Relaxed structures from a DFT study of Ga on Al's site near the interface of amorphous Al2O3 on amorphous InGaZnO4

They can include metastable forms and reference structures, such as a clean host or a free molecule. Learned potentials proposed many of the starting structures, and made any amorphous part.

A periodic cell (Al51Ga21In20O158Zn20, charge -1, net moment 1 μB), relaxed in HSE06:
270
Lattice="11 0 0 0 11 0 0 0 25.6374" pbc="T T T"
O 7.58 9.465 0.202
O 0.271 9.903 0.201
Ga 8.3 3.757 0.298
In 2.575 3.95 0.483
O 5.691 7.187 0.62
Zn 6.932 0.233 0.663
Zn 3.552 0.549 0.677
In 9.41 9.073 1.038
Ga 5.68 5.304 1.062
O 8.972 5.332 1.068
In 3.571 7.519 1.061
O 1.385 7.707 1.102
O 5.828 3.222 1.157
In 10.949 6.13 1.158
O 3.828 5.399 1.262
O 3.053 2.214 1.631
O 9.081 2.684 1.595
Zn 10.99 2.878 1.614
O 3.337 9.804 1.567
O 0.384 0.946 1.706
Zn 1.457 9.643 1.811
O 0.924 4.465 2.17
O 5.799 0.291 2.304
O 8.795 10.575 2.443
O 9.655 7.534 2.506
Ga 5.805 2.111 2.559
O 6.371 5.557 2.84
Zn 8.433 5.805 2.933
Ga 10.361 0.284 3.07
O 4.282 7.695 3.062
Ga 2.84 2.023 3.432
Zn 8.856 2.857 3.51
O 0.403 9.718 3.474
In 4.26 9.873 3.458
O 1.063 6.71 3.68
O 7.165 2.052 3.795
O 4.596 2.664 3.873
Ga 10.744 7.969 3.943
Zn 4.995 4.676 3.981
Ga 1.347 4.869 3.961
O 2.892 0.343 4.106
In 7.372 10.91 4.114
O 9.314 4.55 4.245
Zn 2.877 7.112 4.268
In 6.007 7.325 4.281
O 1.63 3.005 4.354
O 6.024 9.382 4.381
O 10.113 1.456 4.459
O 3.208 5.178 4.558
O 7.895 6.892 4.977
Zn 1.601 10.178 5.03
O 2.967 8.83 5.12
Ga 5.686 2.405 5.504
O 6.169 4.202 5.518
O 8.748 10.068 5.465
Zn 0.123 2.971 5.669
O 10.627 8.115 5.736
O 6.542 0.866 5.915
O 0.856 4.924 5.879
In 8.251 4.999 5.944
O 5.05 6.842 6.119
In 2.782 4.058 6.385
In 9.767 0.541 6.459
In 8.638 8.229 6.54
O 4.122 2.334 6.585
Zn 0.273 6.55 6.73
O 0.826 10.748 6.729
In 3.861 8.302 6.934
O 9.721 2.61 7.016
Zn 2.722 0.947 7.117
O 1.484 2.551 7.187
O 4.141 10.403 7.306
Zn 5.635 5.406 7.378
O 9.382 6.316 7.362
O 1.727 7.706 7.621
In 6.356 10.824 7.659
O 7.42 4.441 7.777
O 7.051 8.823 7.792
Ga 0.819 9.321 7.928
O 3.993 4.507 8.014
O 8.429 0.428 8.119
In 8.08 2.558 8.479
O 6.073 1.886 8.643
Ga 4.408 2.724 8.554
O 10.135 9.074 8.676
In 0.241 3.033 8.81
Zn 8.545 5.522 9.001
O 4.193 8.334 9.033
O 3.32 1.188 9.126
Ga 3.877 10.233 9.198
O 5.925 6.119 9.281
O 1.97 9.789 9.367
O 10.943 1.133 9.615
O 9.422 3.794 9.619
Zn 2.265 7.617 9.586
In 6.302 8.149 9.631
O 5.684 10.385 9.809
In 9.356 10.898 9.946
O 1.684 3.908 10.005
Zn 1.652 0.531 10.163
O 8.336 7.047 10.246
Ga 9.99 7.908 10.166
O 4.532 3.437 10.377
Ga 4.708 5.297 10.364
O 0.504 6.946 10.415
Zn 6.135 1.248 10.546
O 8.084 1.478 10.584
O 3.226 6.434 10.776
Ga 2.876 3.027 11.175
O 9.745 9.373 11.332
In 1.239 5.354 11.59
O 2.184 1.436 11.744
In 9.199 2.839 11.67
O 3.396 9.36 11.87
O 5.448 5.925 12.037
Zn 7.542 6.248 11.971
Ga 4.234 7.513 12.004
O 5.905 8.474 11.995
O 5.269 1.197 12.246
O 10.933 3.74 12.179
O 8.118 4.485 12.408
Zn 5.04 10.31 12.38
O 2.849 4.264 12.51
O 10.157 1.173 12.842
Ga 0.98 1.317 13.115
Ga 9.806 8.912 13.116
O 8.316 7.718 13.258
Zn 4.365 4.882 13.441
O 0.579 8.286 13.421
Ga 2.306 9.144 13.351
O 3.273 7.359 13.54
Ga 5.935 1.996 13.714
O 0.615 5.6 13.678
Ga 6.702 8.425 13.788
O 7.783 2.167 13.853
Al 10.994 4.001 13.924
O 5.857 3.794 14.011
O 1.55 10.784 13.954
Al 7.738 4.019 14.063
O 6.277 10.18 14.095
O 1.022 2.646 14.363
Al 0.71 6.994 14.644
O 9.511 9.938 14.589
In 9.31 1.049 14.804
O 9.47 3.887 14.857
O 7.409 5.53 15.025
O 3.105 9.232 15.135
O 5.751 7.606 15.248
Al 3.664 7.51 15.345
O 5.321 1.425 15.406
O 4.14 5.693 15.364
O 10.28 7.304 15.607
Al 1.957 10.45 15.693
Al 6.206 10.914 15.694
O 2 6.764 15.773
O 3.079 3.405 15.878
Al 5.82 5.686 15.878
Ga 8.688 6.466 15.986
Al 1.396 2.542 16.127
Al 2.495 5.056 16.14
Al 9.842 9.008 16.068
O 7.847 0.275 16.251
O 2.245 1.018 16.333
O 10.529 1.878 16.419
Al 4.598 2.739 16.437
O 0.705 4.27 16.402
O 8.2 8.281 16.369
O 0.465 9.704 16.408
Al 9.838 3.56 16.686
O 5.744 4.081 16.799
O 5.541 9.745 16.815
Al 6.525 8.21 16.948
O 8.071 2.776 17.24
O 8.909 5.1 17.226
O 3.966 7.678 17.305
O 6.612 6.389 17.398
Al 7.279 4.281 17.642
O 2.728 10.169 17.707
Al 7.912 1.13 17.793
O 2.596 5.228 17.903
Al 4.196 9.32 17.857
O 4.295 1.917 17.953
O 1.529 2.541 18.124
Al 0.982 9.581 18.114
Al 2.632 1.05 18.175
Al 2.751 6.895 18.354
O 10.281 3.477 18.536
Al 1.118 4.326 18.495
O 1.376 7.944 18.573
O 10.19 9.083 18.582
O 6.493 0.526 18.662
Al 10.896 1.792 18.733
O 6.75 8.492 18.728
O 9.338 0.802 18.772
O 0.087 5.748 18.842
O 0.865 0.192 18.877
Al 9.451 5.034 19.221
Al 7.197 6.772 19.15
O 7.451 4.72 19.344
O 8.93 6.816 19.35
Al 10.684 7.422 19.272
Al 5.118 1.491 19.489
O 4.557 9.344 19.638
Al 9.489 10.292 19.673
Al 6.387 9.958 19.803
O 3.344 0.864 19.908
O 3.468 6.764 19.966
O 1.832 4.275 20.305
O 5.951 6.381 20.361
O 0.438 1.895 20.508
O 5.981 2.79 20.459
O 7.998 10.173 20.517
Al 0.973 0.18 20.755
Al 6.146 4.614 20.788
Al 4.856 7.761 20.753
O 5.576 0.341 20.892
O 9.773 4.697 20.948
O 2.058 9.738 20.851
Al 2.937 5.467 21.026
O 0.113 7.449 20.993
Al 3.751 10.439 20.964
O 10.439 10.358 21.108
Al 1.306 3.034 21.449
O 6.212 8.778 21.457
O 4.36 4.558 21.614
Al 6.596 1.656 21.819
Al 0.07 5.765 21.808
Al 1.662 8.156 21.768
O 3.627 8.281 22.005
O 1.844 6.284 22.15
Al 7.593 9.618 22.141
O 8.257 2.341 22.243
O 7.179 4.848 22.3
Al 8.864 4.199 22.388
O 2.681 2.454 22.481
O 1.008 0.423 22.563
O 0.463 3.998 22.633
O 3.865 10.941 22.76
Al 4.135 3.361 22.901
Al 10.604 10.222 22.89
O 6.992 0.104 23.009
O 9.053 9.068 22.995
O 5.602 2.393 23.119
O 9.787 5.934 23.079
Al 2.469 0.861 23.309
O 0.752 8.822 23.265
O 5.031 6.452 23.564
Al 4.15 7.918 23.627
Al 6.573 5.758 23.703
Al 5.35 10.838 23.73
Al 9.282 7.452 23.757
Al 8.698 1.726 23.861
O 9.983 0.528 24.173
O 9.313 3.544 24.181
O 7.58 7.157 24.178
O 5.367 9.13 24.234
Al 0.098 3.932 24.318
O 4.051 3.473 24.664
O 2.831 8.046 24.751
O 2.15 0.549 24.967
Al 5.709 2.646 25.012
Al 1.041 8.378 25.001
O 6.686 4.61 25.089
O 5.195 0.814 25.212
O 7.5 1.963 25.166
O 0.992 5.13 25.215
O 10.263 7.653 25.22
Al 6.56 8.218 25.18
O 0.563 2.565 25.316
Al 0.436 0.738 25.482

A periodic cell (Al103Ga41In40O316Zn40), relaxed in HSE06:
540
Lattice="11 11 0 -11 11 0 0 0 25.6374" pbc="T T T"
O -3.423 9.462 0.217
O 7.577 9.464 0.216
O 0.263 9.905 0.228
O 0.261 20.904 0.225
Ga -2.696 3.751 0.302
Ga -2.697 14.753 0.303
In 2.585 3.95 0.486
In 2.584 14.95 0.487
O -5.302 7.193 0.64
O 5.7 7.196 0.641
Zn -4.09 11.225 0.649
Zn 6.909 11.226 0.648
Zn -7.459 11.545 0.665
Zn 3.543 11.546 0.666
In -1.594 9.069 1.046
In -1.595 20.069 1.046
O -2.019 5.324 1.077
In -0.046 6.129 1.147
In -7.424 7.518 1.058
In 3.577 7.518 1.06
O 1.389 7.706 1.11
Ga -5.313 16.311 1.066
O -2.018 16.326 1.079
Ga 5.686 16.309 1.067
In -0.046 17.13 1.147
O 1.388 18.707 1.108
O -5.162 14.22 1.169
O 5.838 14.221 1.17
O 3.836 5.398 1.278
O 3.834 16.398 1.28
O -1.919 2.681 1.611
Zn -0.009 2.88 1.614
O -7.662 9.806 1.577
O 3.34 9.807 1.577
O -7.945 13.208 1.633
O 3.056 13.209 1.634
O -1.919 13.683 1.612
Zn -0.01 13.881 1.616
O 0.387 0.949 1.721
O 0.388 11.951 1.723
Zn -9.54 9.639 1.817
Zn 1.462 9.639 1.819
O 0.919 4.468 2.182
O 0.92 15.469 2.182
O -5.189 11.282 2.317
O 5.81 11.284 2.317
O -1.341 7.528 2.517
O -2.191 10.556 2.482
O 8.808 10.554 2.484
O -1.341 18.529 2.517
Ga -5.183 13.102 2.563
Ga 5.816 13.103 2.564
O -4.622 5.564 2.855
Zn -2.558 5.794 2.932
O -4.621 16.565 2.855
Zn -2.558 16.795 2.934
O -6.707 7.698 3.067
O 4.294 7.699 3.068
Ga -0.627 11.283 3.084
Ga 10.373 11.282 3.085
Ga -8.149 13.016 3.432
Ga 2.85 13.016 3.433
Zn -2.144 2.851 3.519
O 0.414 9.716 3.487
In -6.727 9.874 3.457
In 4.274 9.875 3.458
Zn -2.144 13.853 3.521
O 0.414 20.715 3.488
O 1.072 6.709 3.701
O 1.071 17.709 3.703
O -3.832 13.042 3.813
O 7.168 13.043 3.814
Ga -0.248 7.966 3.946
O -6.393 13.658 3.877
O 4.606 13.658 3.879
Ga -0.249 18.967 3.947
Ga 1.357 4.865 3.964
Zn -5.997 15.667 3.98
Zn 5.001 15.668 3.98
Ga 1.356 15.866 3.965
In -3.615 10.901 4.128
In 7.385 10.902 4.132
O -8.093 11.34 4.12
O 2.907 11.341 4.122
O -1.699 4.544 4.261
Zn 2.888 7.109 4.266
In -4.987 7.325 4.284
In 6.013 7.326 4.284
O -1.699 15.545 4.265
Zn 2.888 18.109 4.265
O 1.648 2.999 4.364
O -4.971 9.381 4.399
O 6.029 9.382 4.401
O 1.646 14 4.364
O -0.881 1.447 4.484
O -0.881 12.447 4.483
O 3.217 5.173 4.561
O 3.216 16.172 4.563
O -3.109 6.898 5.005
Zn -9.386 10.172 5.032
Zn 1.615 10.171 5.032
O -3.109 17.9 5.007
O -8.026 8.822 5.126
O 2.975 8.822 5.127
O -2.25 10.068 5.502
O 8.747 10.069 5.508
Ga -5.297 13.396 5.504
Ga 5.702 13.397 5.507
O -4.826 15.198 5.526
O 6.172 15.199 5.528
Zn 0.132 2.953 5.673
O -0.374 8.107 5.738
Zn 0.131 13.955 5.674
O -0.378 19.106 5.739
O 0.86 4.907 5.882
O -4.43 11.867 5.935
O 6.569 11.868 5.939
O 0.859 15.908 5.885
In -2.756 5.004 5.954
In -2.76 16.006 5.955
O -5.947 6.835 6.119
O 5.057 6.836 6.122
In 2.791 4.031 6.37
In 2.79 15.033 6.374
In -1.227 11.534 6.489
In 9.773 11.536 6.492
In -2.346 8.226 6.565
O -6.862 13.318 6.582
O 4.137 13.32 6.586
In -2.349 19.227 6.569
Zn 0.282 6.54 6.718
O -10.178 10.732 6.724
O 0.826 10.734 6.725
Zn 0.277 17.539 6.72
In -7.132 8.293 6.933
In 3.872 8.295 6.934
O -1.266 2.596 7.036
O -1.266 13.595 7.036
Zn -8.255 11.937 7.116
Zn 2.743 11.936 7.117
O 1.495 2.532 7.187
O 1.495 13.534 7.189
O -6.846 10.389 7.297
O 4.156 10.391 7.299
Zn -5.367 5.392 7.381
O -1.607 6.306 7.364
Zn -5.369 16.397 7.39
O -1.612 17.307 7.369
O 1.733 7.696 7.614
O 1.728 18.696 7.614
In -4.627 10.816 7.668
In 6.374 10.817 7.674
O -3.566 4.431 7.784
O -3.94 8.811 7.801
O 7.06 8.812 7.81
O -3.569 15.434 7.788
Ga 0.824 9.31 7.924
Ga 0.819 20.31 7.925
O 3.988 4.493 7.997
O 3.989 15.493 8.005
O -2.559 11.419 8.15
O 8.441 11.42 8.154
In -2.908 13.557 8.508
In 8.091 13.556 8.511
O -4.914 12.889 8.65
Ga -6.583 13.72 8.556
Ga 4.415 13.716 8.561
O -0.863 9.061 8.653
O 6.084 12.889 8.658
O -0.864 20.063 8.662
In 0.248 3.019 8.812
In 0.247 14.018 8.813
Zn -2.438 5.511 9.01
O -6.8 8.323 9.025
O 4.202 8.325 9.027
Zn -2.443 16.513 9.016
O -7.658 12.167 9.113
O 3.338 12.165 9.115
Ga -7.109 10.218 9.191
Ga 3.891 10.219 9.193
O -5.084 6.108 9.273
O 5.916 6.11 9.284
O -9.02 9.77 9.351
O 1.98 9.77 9.354
O -0.028 1.094 9.55
O -1.556 3.792 9.633
Zn 2.259 7.593 9.581
In -4.701 8.134 9.635
In 6.299 8.137 9.648
O -0.028 12.094 9.555
O -1.556 14.792 9.633
Zn 2.251 18.595 9.581
O -5.293 10.376 9.782
O 5.706 10.379 9.788
O 1.664 3.905 10.015
In -1.627 10.924 9.986
In 9.373 10.927 9.992
O 1.659 14.902 10.022
Ga -1.013 7.907 10.15
Zn -9.324 11.516 10.142
Zn 1.675 11.514 10.148
O -2.672 7.056 10.221
O -2.674 18.054 10.237
Ga -1.017 18.909 10.16
Ga 4.704 5.296 10.384
O 0.488 6.928 10.399
O -6.484 14.439 10.37
O 4.509 14.437 10.374
Ga 4.696 16.294 10.363
O 0.482 17.927 10.4
Zn -4.856 12.238 10.547
Zn 6.143 12.236 10.558
O -2.905 12.501 10.586
O 8.094 12.504 10.591
O 3.224 6.435 10.774
O 3.217 17.428 10.765
Ga 2.866 3.032 11.186
Ga 2.861 14.033 11.195
O -1.259 9.372 11.312
O -1.27 20.374 11.321
In 1.193 5.332 11.61
In 1.181 16.329 11.612
In -1.803 2.848 11.735
O -8.819 12.427 11.715
O 2.179 12.425 11.723
In -1.802 13.843 11.733
O -7.606 9.36 11.846
O 3.391 9.367 11.864
O -5.56 5.928 12.026
O 5.443 5.933 12.043
Zn -3.46 6.27 11.969
Ga -6.775 7.513 11.984
Ga 4.229 7.52 11.998
O -5.099 8.475 11.955
O 5.902 8.482 11.969
Zn -3.457 17.265 11.988
O -5.742 12.195 12.227
O 5.262 12.214 12.243
O -0.056 3.704 12.264
O -0.065 14.707 12.273
O -2.885 4.518 12.399
Zn -5.984 10.313 12.393
Zn 5.003 10.329 12.427
O -2.902 15.499 12.395
O 2.843 4.27 12.512
O 2.835 15.271 12.521
O -0.861 1.101 12.792
O -0.868 12.092 12.794
Ga 0.959 1.281 13.07
Ga -1.206 8.931 13.109
Ga 0.951 12.278 13.073
Ga -1.197 19.944 13.123
O -2.7 7.747 13.216
O -2.689 18.747 13.245
Ga -8.692 9.134 13.339
Ga 2.29 9.12 13.346
O 0.546 8.282 13.431
Zn 4.355 15.898 13.439
O 0.567 19.299 13.404
Zn 4.355 4.888 13.452
O 3.266 7.365 13.529
O 3.273 18.364 13.523
O 0.603 5.617 13.656
Ga -5.07 12.999 13.694
Ga 5.941 13.036 13.7
O 0.581 16.629 13.655
Ga -4.309 8.429 13.769
Ga 6.693 8.435 13.782
O -3.218 13.16 13.793
O 7.79 13.186 13.783
O -9.435 10.77 13.929
O 1.535 10.757 13.931
Al 0.061 4.002 14.049
O -5.147 14.795 14.005
O 5.876 14.839 14.027
Al -3.242 4.057 14.062
O -4.747 10.178 14.078
O 6.253 10.185 14.085
Al -3.272 15.025 14.053
Al 0.051 15.011 14.062
O 1.02 2.55 14.347
O 1.013 13.552 14.343
O -1.514 9.928 14.598
O 9.509 9.963 14.6
Al 0.695 18.011 14.636
Al 0.654 6.986 14.659
O -1.55 3.818 14.847
In -1.695 12.052 14.79
In 9.314 12.084 14.792
O -1.571 14.835 14.849
O -3.523 5.574 15.046
O -3.594 16.546 15.011
O -7.879 9.233 15.122
O 3.11 9.238 15.123
O -5.25 7.601 15.226
O 5.748 7.614 15.239
Al -7.335 7.509 15.335
Al 3.643 7.514 15.341
O 4.126 5.704 15.358
O -5.685 12.432 15.386
O 5.322 12.45 15.383
O 4.139 16.695 15.353
O -0.795 7.237 15.61
O -0.727 18.32 15.608
Al 1.946 10.442 15.672
Al -9.03 10.453 15.672
Al -4.81 10.918 15.68
Al 6.193 10.932 15.684
Al -5.161 5.677 15.828
O 1.976 6.781 15.76
O 1.997 17.776 15.752
O 3.08 3.414 15.853
O 3.079 14.407 15.853
Al -5.187 16.704 15.867
Ga -2.325 17.488 15.984
Al 1.415 2.536 16.098
O 0.675 4.276 16.131
Al 2.455 5.058 16.105
Al -2.354 6.489 16.061
Al -1.168 8.97 16.06
Al 1.406 13.533 16.092
O 0.669 15.273 16.119
Al 2.461 16.053 16.099
Al -1.154 20.025 16.079
O -3.171 11.299 16.229
O 7.833 11.324 16.226
O -8.737 12.016 16.326
O 2.239 12.007 16.322
O -2.806 8.241 16.374
O 8.194 8.305 16.362
O 0.462 9.667 16.386
O -0.476 12.873 16.445
Al -6.4 13.754 16.418
Al 4.602 13.759 16.423
O 0.48 20.708 16.389
O -0.459 1.882 16.461
Al -1.16 3.584 16.67
Al -1.185 14.562 16.666
O -5.461 9.741 16.802
O 5.536 9.757 16.809
O -5.256 15.097 16.785
O 5.757 15.094 16.784
Al -4.485 8.208 16.938
Al 6.522 8.224 16.941
O -2.062 5.147 17.204
O -2.932 13.791 17.249
O 8.09 13.814 17.246
O -2.087 16.114 17.214
O -7.03 7.665 17.301
O 3.954 7.673 17.299
O -4.34 6.382 17.366
O -4.384 17.4 17.388
Al -3.707 4.324 17.625
Al -3.725 15.302 17.634
O -8.261 10.171 17.703
O 2.724 10.168 17.702
Al 4.188 9.318 17.848
Al -3.1 12.138 17.78
Al 7.907 12.161 17.779
O 2.528 5.223 17.874
Al -6.803 9.311 17.852
O -6.696 12.936 17.94
O 4.294 12.933 17.936
O 2.524 16.218 17.868
O 1.543 2.584 18.078
Al 0.98 9.585 18.097
O 1.531 13.581 18.072
Al 0.994 20.592 18.094
Al -8.357 12.063 18.157
Al 2.631 12.059 18.153
Al 2.734 6.886 18.344
Al 2.735 17.883 18.335
O -0.676 3.517 18.507
O -0.686 14.509 18.502
Al 1.15 4.315 18.632
O 1.374 7.953 18.58
O -0.809 9.094 18.578
Al 1.141 15.313 18.623
O 1.374 18.952 18.563
O -0.809 20.101 18.557
Al -0.106 1.797 18.652
O -4.268 8.486 18.72
O 6.74 8.502 18.723
O -4.513 11.526 18.654
O 6.493 11.547 18.652
Al -0.113 12.794 18.662
O -10.124 11.212 18.842
O 0.867 11.209 18.843
O -1.672 11.811 18.759
O 9.333 11.817 18.754
O 0.117 5.754 18.901
O 0.106 16.752 18.878
Al -3.802 17.785 19.145
Al -1.54 5.051 19.217
Al -3.795 6.777 19.151
Al -1.55 16.051 19.209
O -3.534 4.745 19.335
O -2.059 6.833 19.338
Al -0.308 7.441 19.287
O -3.545 15.739 19.338
O -2.064 17.833 19.327
Al -0.311 18.44 19.267
Al -5.877 12.508 19.478
Al 5.118 12.513 19.474
O -6.449 9.349 19.636
O 4.55 9.355 19.632
Al -1.517 10.304 19.662
Al 9.483 10.307 19.653
Al -4.62 9.963 19.796
Al 6.381 9.974 19.792
O -7.655 11.889 19.893
O 3.338 11.89 19.891
O 3.462 17.745 19.946
O 3.469 6.746 19.95
O 1.875 4.254 20.345
O 1.863 15.256 20.34
O -5.05 6.387 20.355
O 5.956 6.394 20.364
O 0.45 1.919 20.457
O -3.006 10.168 20.507
O 7.995 10.181 20.505
O 0.447 12.918 20.458
O -5.014 13.803 20.46
O 5.982 13.809 20.457
Al -6.153 7.766 20.738
Al 4.851 7.772 20.74
Al -10.029 11.203 20.724
Al 0.969 11.203 20.728
Al -4.845 15.627 20.792
Al 6.151 15.626 20.79
O -1.23 4.708 20.946
O -8.938 9.761 20.851
O 2.061 9.762 20.855
Al -7.247 10.469 20.946
Al 3.751 10.472 20.945
O -5.428 11.353 20.886
O 5.569 11.36 20.881
O -1.232 15.71 20.938
O 0.103 7.478 21.013
O 0.106 18.476 20.994
Al 2.953 5.481 21.056
O -0.562 10.379 21.093
Al 2.945 16.48 21.051
O -0.559 21.374 21.085
Al 1.303 3.01 21.473
O -4.8 8.784 21.455
O 6.199 8.796 21.455
Al 1.298 14.011 21.472
O 4.375 4.573 21.64
O 4.369 15.575 21.637
Al 0.06 5.78 21.809
Al 1.66 8.175 21.773
Al -4.4 12.664 21.817
Al 6.596 12.669 21.814
Al 0.055 16.784 21.8
Al 1.659 19.172 21.765
O -7.386 8.249 22.001
O 3.616 8.254 22.003
Al -3.41 9.619 22.133
Al 7.591 9.626 22.129
O 1.823 17.286 22.148
O 1.829 6.288 22.151
O -2.738 13.346 22.249
O 8.258 13.349 22.246
O -3.817 4.856 22.305
O -3.813 15.853 22.307
Al -2.131 4.202 22.391
Al -2.126 15.203 22.389
O -10.006 11.465 22.537
O 0.994 11.469 22.539
O -8.312 13.455 22.501
O 2.684 13.461 22.501
O 0.446 3.986 22.635
O 0.433 14.982 22.632
O -7.139 10.935 22.753
O 3.861 10.941 22.752
Al -0.397 10.241 22.875
Al -6.857 14.362 22.911
Al 4.14 14.367 22.911
Al -0.397 21.239 22.869
O -1.945 9.075 22.988
O 9.054 9.077 22.983
O -4.007 11.106 23.004
O 6.992 11.112 23.003
O -1.213 5.937 23.086
O -5.393 13.39 23.126
O 5.605 13.396 23.124
O -1.216 16.942 23.078
O 0.761 8.857 23.274
Al -8.538 11.853 23.303
Al 2.463 11.857 23.304
O 0.757 19.852 23.268
O -5.965 6.457 23.603
O 5.038 6.46 23.604
Al -6.852 7.921 23.626
Al 4.149 7.922 23.628
Al -4.422 5.76 23.711
Al -5.651 10.841 23.72
Al 5.348 10.843 23.719
Al -4.42 16.76 23.71
Al -1.718 7.461 23.755
Al -1.719 18.463 23.752
Al -2.302 12.726 23.865
Al 8.694 12.723 23.861
O -1.689 3.542 24.195
O -3.415 7.162 24.185
O -5.635 9.135 24.237
O 5.365 9.138 24.237
O -1.014 11.529 24.179
O 9.985 11.528 24.174
O -1.689 14.545 24.199
O -3.415 18.163 24.185
Al 0.098 3.923 24.323
Al 0.098 14.923 24.323
O -6.939 14.475 24.677
O 4.06 14.476 24.677
O 2.832 8.054 24.758
O 2.83 19.054 24.757
Al 1.042 8.393 25.005
O -8.864 11.529 24.96
O 2.138 11.531 24.961
Al -5.287 13.644 25.019
Al 5.713 13.647 25.017
Al 1.04 19.392 25.002
O -4.308 4.613 25.102
O -4.307 15.616 25.105
O 1 5.12 25.22
O -0.733 7.658 25.221
Al -4.445 8.217 25.181
Al 6.556 8.219 25.18
O -5.809 11.81 25.213
O 5.191 11.813 25.212
O -3.499 12.958 25.175
O 7.5 12.959 25.173
O 0.999 16.121 25.218
O -0.734 18.658 25.219
O 0.565 2.56 25.327
O 0.568 13.561 25.328
Al 0.428 0.735 25.488
Al 0.43 11.736 25.491
